Relaxed point defects in K2Se (Fm-3m)

Each is one defect in a periodic cell, named by the atoms that it adds and removes. Nearby atoms may have rearranged, and its site needn't be the most stable one. Unless it was free, the lattice is the bulk crystal's, which may come from another functional.

As in place of one Se atom (AsK32Se15, charge +3), relaxed in r2SCAN:
48
Lattice="-7.682 7.682 -7.682 7.682 7.682 -7.682 -7.682 -7.682 -7.682" pbc="T T T"
K -5.482 5.615 -20.843
K -5.482 9.75 -20.843
Se -7.6 3.848 -19.181
K -2.636 3.006 -17.996
K -2.637 12.359 -17.993
K -9.54 5.764 -17.296
K -9.618 1.918 -17.222
K -5.758 5.848 -17.185
K -5.757 9.517 -17.184
K -5.892 2.027 -17.051
K -1.74 5.951 -17.099
K -1.74 9.413 -17.099
Se -7.653 0 -15.351
Se -11.501 3.832 -15.281
Se -3.85 3.979 -15.276
Se -7.671 7.682 -15.332
Se -3.85 11.384 -15.276
K -9.371 5.658 -13.567
K -5.692 -1.871 -13.412
K -9.506 -1.836 -13.439
K -9.506 1.836 -13.439
K -5.693 1.87 -13.411
K -1.995 2.097 -13.448
K -5.732 5.811 -13.371
K -5.732 9.553 -13.371
K -1.996 13.267 -13.449
K -1.897 5.838 -13.298
K -1.897 9.527 -13.298
Se -3.686 0 -11.586
Se -7.599 -3.699 -11.531
Se -7.6 3.701 -11.529
Se 0.082 3.833 -11.498
Se -11.414 0 -11.415
Se -3.907 7.682 -11.364
K -5.778 -5.588 -9.677
K -5.778 5.588 -9.676
K -5.618 -1.847 -9.576
K -5.619 1.846 -9.577
K -1.859 1.918 -9.614
K -1.937 5.764 -9.54
K 1.791 5.654 -9.368
Se -3.82 3.85 -7.6
Se -7.523 0.001 -7.522
K -1.69 2.024 -5.885
K -5.76 -1.982 -5.759
K -5.76 1.982 -5.76
Se -3.515 -0.001 -3.539
As -1.799 0 -1.958

As in place of one Se atom (AsK32Se15, charge +2, atomic moments summing to 0.5 μB), relaxed in r2SCAN:
48
Lattice="-7.682 7.682 -7.682 7.682 7.682 -7.682 -7.682 -7.682 -7.682" pbc="T T T"
K -9.622 1.923 -17.271
K -9.589 5.758 -17.312
K -5.749 2.017 -17.154
K -5.831 5.844 -17.212
K -5.831 9.52 -17.212
Se -3.922 4.081 -15.274
Se -3.922 11.283 -15.274
K -2.005 2.049 -13.557
K -2.005 13.315 -13.557
K -9.525 -1.838 -13.51
K -9.525 1.838 -13.51
K -5.686 1.864 -13.51
K -9.471 5.665 -13.434
K -5.826 5.821 -13.369
K -1.987 5.848 -13.329
K -1.987 9.516 -13.33
K -13.225 -2.07 -13.226
K -13.225 2.07 -13.226
Se -7.588 -3.607 -11.603
Se -3.694 0 -11.629
Se -7.588 3.607 -11.603
Se -11.512 0 -11.515
Se 0.034 3.843 -11.542
Se 0.034 11.521 -11.542
Se -3.943 7.682 -11.374
Se 4.718 7.682 -10.634
K -9.836 -4.809 -9.837
K -9.836 4.808 -9.837
K -5.869 -5.634 -9.687
K -5.647 -1.834 -9.67
K -5.647 1.834 -9.67
K -5.87 5.634 -9.687
K -1.908 1.924 -9.63
K -1.94 5.759 -9.589
K -9.546 -1.688 -9.547
K -9.546 1.688 -9.547
K 1.933 5.665 -9.472
As 6.434 7.682 -8.903
Se 0.052 7.682 -7.779
Se -3.857 -3.84 -7.649
Se -7.611 0 -7.612
Se -0.099 0 -7.634
Se -3.857 3.84 -7.649
K -5.895 -2.046 -5.897
K -5.895 2.046 -5.897
K -1.789 2.017 -5.752
K 1.997 5.818 -5.827
K 1.856 1.861 -5.687

As in place of one Se atom (AsK72Se35, charge -1), relaxed in r2SCAN:
108
Lattice="0 -7.682 15.364 15.364 0 7.682 -7.682 15.364 0" pbc="T T T"
K 1.901 1.901 1.9
K -1.919 5.741 1.92
K -1.916 9.593 1.919
K -5.781 13.465 1.899
Se -3.839 7.684 3.848
Se 3.841 7.683 3.84
Se 0 11.518 3.842
Se 3.885 0.004 3.883
Se 0 3.889 3.885
K 1.923 -1.922 5.735
K -1.917 1.921 5.732
K 1.919 1.92 5.735
K 5.78 1.922 5.769
K 9.628 1.924 5.759
K -1.927 5.77 5.767
K 1.926 5.771 5.769
K 5.76 5.771 5.757
K -5.761 9.599 5.772
K -1.917 9.601 5.764
K 1.913 9.598 5.754
K 5.761 9.632 5.763
K -1.91 13.446 5.765
K 1.942 13.445 5.762
Se -0.001 0.009 7.675
Se 7.688 0 7.69
Se -3.841 3.842 7.681
Se 3.842 3.846 7.686
Se 11.48 3.886 7.684
Se -0.001 7.684 7.68
Se 7.674 7.689 7.68
Se -3.834 11.523 7.681
Se 3.794 11.479 7.681
K 1.921 -1.911 9.584
K 5.77 -1.923 9.603
K 9.632 -1.917 9.602
K -1.924 1.923 9.594
K 1.922 1.916 9.598
K 5.765 1.923 9.596
K 9.629 1.92 9.601
K 13.463 1.902 9.581
K -1.912 5.756 9.594
K 1.915 5.768 9.596
K 5.767 5.766 9.603
K 9.594 5.781 9.603
K -5.762 9.602 9.624
K -1.915 9.61 9.594
K 1.913 9.595 9.608
K 5.764 9.63 9.601
K 9.606 9.629 9.603
K 5.784 13.462 9.581
Se 0.002 -3.796 11.479
Se 7.682 -3.84 11.522
Se 3.845 0.005 11.522
Se 0.004 3.841 11.519
Se 7.678 3.843 11.526
Se -3.796 7.682 11.475
Se 3.838 7.679 11.523
Se 11.479 0.001 11.568
Se 7.681 11.48 11.566
K -1.923 -1.944 13.442
K 1.919 -1.946 13.444
K 5.77 -1.912 13.437
K 13.445 -1.918 13.421
K -1.912 1.903 13.442
K 1.915 1.918 13.442
K 5.767 1.916 13.449
K -1.947 5.764 13.444
K 1.917 5.762 13.448
K 5.761 5.768 13.447
K -1.95 9.6 13.442
K 1.912 9.607 13.441
K 1.9 -5.78 13.461
K 9.597 -1.927 13.45
K 9.594 1.927 13.451
K -5.782 5.781 13.463
K 9.606 5.761 13.451
K 5.762 9.595 13.462
As 0 -7.681 15.362
Se 3.888 -3.795 15.362
Se 11.516 -3.839 15.364
Se 0.008 -0.004 15.365
Se 7.683 -0.001 15.364
Se -3.797 3.798 15.361
Se 3.84 3.838 15.359
Se -0.006 7.684 15.355
Se 7.683 7.675 15.369
K 5.74 -5.76 17.282
K 9.591 -5.76 17.28
K 1.92 -1.948 17.281
K 5.768 -1.914 17.29
K 9.6 -1.917 17.281
K 13.444 -1.915 17.273
K 1.922 1.914 17.288
K 5.755 1.913 17.275
K 9.609 1.913 17.278
K -1.946 5.761 17.286
K 1.902 5.763 17.275
K 5.762 5.764 17.31
K 9.599 5.762 17.312
K 5.76 9.607 17.309
Se 7.682 -3.832 19.203
Se 11.521 0 19.197
Se 7.681 3.794 19.158
Se 3.797 7.682 19.161
K 13.464 -5.781 21.146
K 9.598 -1.908 21.126
K 9.601 1.943 21.125
K 5.78 5.784 21.142

As in place of one Se atom (AsK72Se35, charge +1, atomic moments summing to 0.9 μB), relaxed in r2SCAN:
108
Lattice="0 -7.682 15.364 15.364 0 7.682 -7.682 15.364 0" pbc="T T T"
As 0 -0.001 -0.002
K -1.92 5.788 1.919
K -1.908 9.588 1.921
K 2.077 2.008 2.019
K -5.606 13.347 2.018
Se 3.86 0 3.846
Se 0.002 3.805 3.807
Se -3.846 7.681 3.84
Se 3.841 7.682 3.841
Se -0.003 11.516 3.839
K 1.927 -1.915 5.787
K -1.917 1.913 5.791
K 1.923 1.917 5.796
K 5.764 1.932 5.773
K 9.559 1.927 5.765
K -1.926 5.757 5.752
K 1.926 5.751 5.762
K 5.755 5.761 5.764
K -5.765 9.607 5.752
K -1.924 9.596 5.762
K 1.908 9.59 5.752
K 5.758 9.578 5.77
K -1.915 13.438 5.773
K 1.873 13.44 5.762
Se 0.004 -0.007 7.688
Se 7.673 0.004 7.685
Se -3.841 3.841 7.681
Se 3.842 3.843 7.679
Se 11.509 3.85 7.683
Se 0.001 7.67 7.673
Se 7.678 7.687 7.686
Se -3.846 11.523 7.68
Se 3.827 11.522 7.682
K 1.924 -1.92 9.609
K 5.753 -1.922 9.61
K 9.556 -1.914 9.606
K -1.917 1.925 9.604
K 1.932 1.919 9.609
K 5.747 1.932 9.608
K 9.55 1.928 9.609
K -1.903 5.749 9.593
K 1.926 5.758 9.602
K 5.756 5.756 9.613
K 9.585 5.765 9.611
K -5.757 9.594 9.571
K -1.912 9.606 9.587
K 1.91 9.585 9.607
K 5.755 9.573 9.6
K 9.604 9.581 9.601
K 13.287 2.015 9.694
K 5.61 13.347 9.698
Se 7.682 -3.841 11.523
Se 3.841 -0.005 11.521
Se 11.512 0.003 11.528
Se 0.008 3.834 11.517
Se 7.675 3.847 11.528
Se -3.829 7.679 11.517
Se 3.841 7.687 11.525
Se 7.681 11.557 11.495
Se 0.002 -3.875 11.55
K 2.072 -5.665 13.347
K -5.605 5.666 13.35
K -1.921 -1.899 13.445
K 1.927 -1.892 13.445
K 5.772 -1.903 13.438
K -1.902 1.917 13.434
K 1.927 1.925 13.433
K 5.756 1.924 13.443
K -1.868 5.754 13.436
K 1.935 5.75 13.437
K 5.75 5.762 13.436
K 9.599 5.757 13.441
K -1.873 9.596 13.439
K 1.929 9.604 13.435
K 5.759 9.602 13.436
K 9.595 -1.925 13.458
K 13.439 -1.912 13.474
K 9.585 1.932 13.451
Se 3.855 -3.841 15.363
Se 11.528 -3.841 15.365
Se 0.004 -0.005 15.359
Se 7.682 0.011 15.372
Se -3.827 3.832 15.362
Se 3.84 3.839 15.366
Se 0.01 7.678 15.36
Se 7.678 7.689 15.356
K 5.759 5.765 17.249
K 5.809 -5.758 17.282
K 9.597 -5.756 17.271
K 1.924 -1.896 17.275
K 5.774 -1.908 17.293
K 9.606 -1.914 17.283
K 13.447 -1.925 17.293
K 1.927 1.92 17.281
K 5.756 1.931 17.283
K 9.608 1.924 17.293
K 1.919 5.75 17.272
K -1.877 5.755 17.281
K 9.599 5.768 17.254
K 5.755 9.596 17.258
Se 7.685 -3.835 19.206
Se 11.529 0 19.205
Se 7.68 3.876 19.237
Se 3.822 7.682 19.199
K 13.288 -5.665 21.026
K 5.605 5.673 21.026
K 9.59 -1.906 21.124
K 9.602 1.893 21.126

As in place of one Se atom (AsK72Se35, atomic moments summing to 0.4 μB), relaxed in r2SCAN:
108
Lattice="0 -7.682 15.364 15.364 0 7.682 -7.682 15.364 0" pbc="T T T"
As 0 0.001 -0.001
K -1.917 5.758 1.924
K -1.923 9.599 1.914
K 1.972 1.917 1.977
K -5.703 13.453 1.972
Se 0.001 3.842 3.848
Se -3.843 7.682 3.84
Se 3.841 7.682 3.841
Se -0.001 11.516 3.838
Se 3.877 0.003 3.876
K 1.928 -1.919 5.772
K -1.919 1.914 5.775
K 1.922 1.922 5.771
K 5.775 1.926 5.777
K 9.593 1.921 5.758
K -1.923 5.766 5.757
K 1.927 5.76 5.766
K 5.76 5.772 5.761
K -5.766 9.607 5.757
K -1.918 9.595 5.76
K 1.919 9.604 5.755
K 5.767 9.6 5.764
K -1.906 13.443 5.772
K 1.916 13.442 5.762
Se 0.002 0 7.687
Se 7.685 0.002 7.69
Se -3.841 3.841 7.682
Se 3.845 3.845 7.687
Se 11.519 3.841 7.686
Se 0.008 7.682 7.674
Se 7.682 7.689 7.683
Se -3.838 11.521 7.681
Se 3.838 11.524 7.681
K 1.917 -1.919 9.597
K 5.765 -1.923 9.607
K 9.594 -1.913 9.605
K -1.922 1.921 9.6
K 1.928 1.915 9.608
K 5.757 1.924 9.604
K 9.598 1.918 9.613
K -1.904 5.758 9.589
K 1.922 5.767 9.6
K 5.765 5.766 9.608
K 9.595 5.771 9.599
K -5.756 9.594 9.596
K -1.909 9.606 9.589
K 1.924 9.598 9.604
K 5.76 9.609 9.598
K 9.607 9.603 9.604
K 13.394 1.919 9.659
K 5.706 13.45 9.654
Se 0.001 -3.845 11.523
Se 7.682 -3.841 11.523
Se 3.841 -0.005 11.523
Se 0.003 3.838 11.52
Se 7.679 3.845 11.526
Se -3.808 7.68 11.486
Se 3.841 7.688 11.523
Se 7.681 11.528 11.523
Se 11.491 0.002 11.559
K 1.976 -5.768 13.391
K -1.924 -1.92 13.442
K 1.923 -1.927 13.448
K 5.758 -1.916 13.441
K 13.439 -1.912 13.45
K -1.913 1.912 13.447
K 1.917 1.917 13.438
K 5.76 1.916 13.446
K -5.712 5.764 13.386
K -1.916 5.765 13.433
K 1.925 5.759 13.441
K 5.754 5.767 13.438
K 9.604 5.762 13.445
K -1.912 9.595 13.441
K 1.917 9.605 13.438
K 5.765 9.602 13.448
K 9.591 -1.923 13.457
K 9.586 1.924 13.457
Se 3.844 -3.841 15.365
Se 11.52 -3.839 15.365
Se 0 -0.006 15.363
Se 7.674 0 15.371
Se -3.837 3.842 15.36
Se 3.837 3.838 15.359
Se -0.003 7.681 15.356
Se 7.68 7.682 15.358
K 5.766 -5.759 17.283
K 9.588 -5.76 17.273
K 1.915 -1.918 17.281
K 5.763 -1.921 17.291
K 9.6 -1.912 17.286
K 13.448 -1.924 17.288
K 1.922 1.91 17.284
K 5.755 1.922 17.279
K 9.605 1.916 17.288
K -1.911 5.761 17.288
K 1.907 5.757 17.269
K 5.76 5.76 17.275
K 9.601 5.769 17.271
K 5.755 9.602 17.273
Se 7.683 -3.834 19.208
Se 11.525 0.001 19.206
Se 7.681 3.84 19.197
Se 3.805 7.68 19.17
K 13.385 -5.769 21.073
K 9.605 -1.916 21.132
K 9.599 1.925 21.122
K 5.71 5.766 21.068
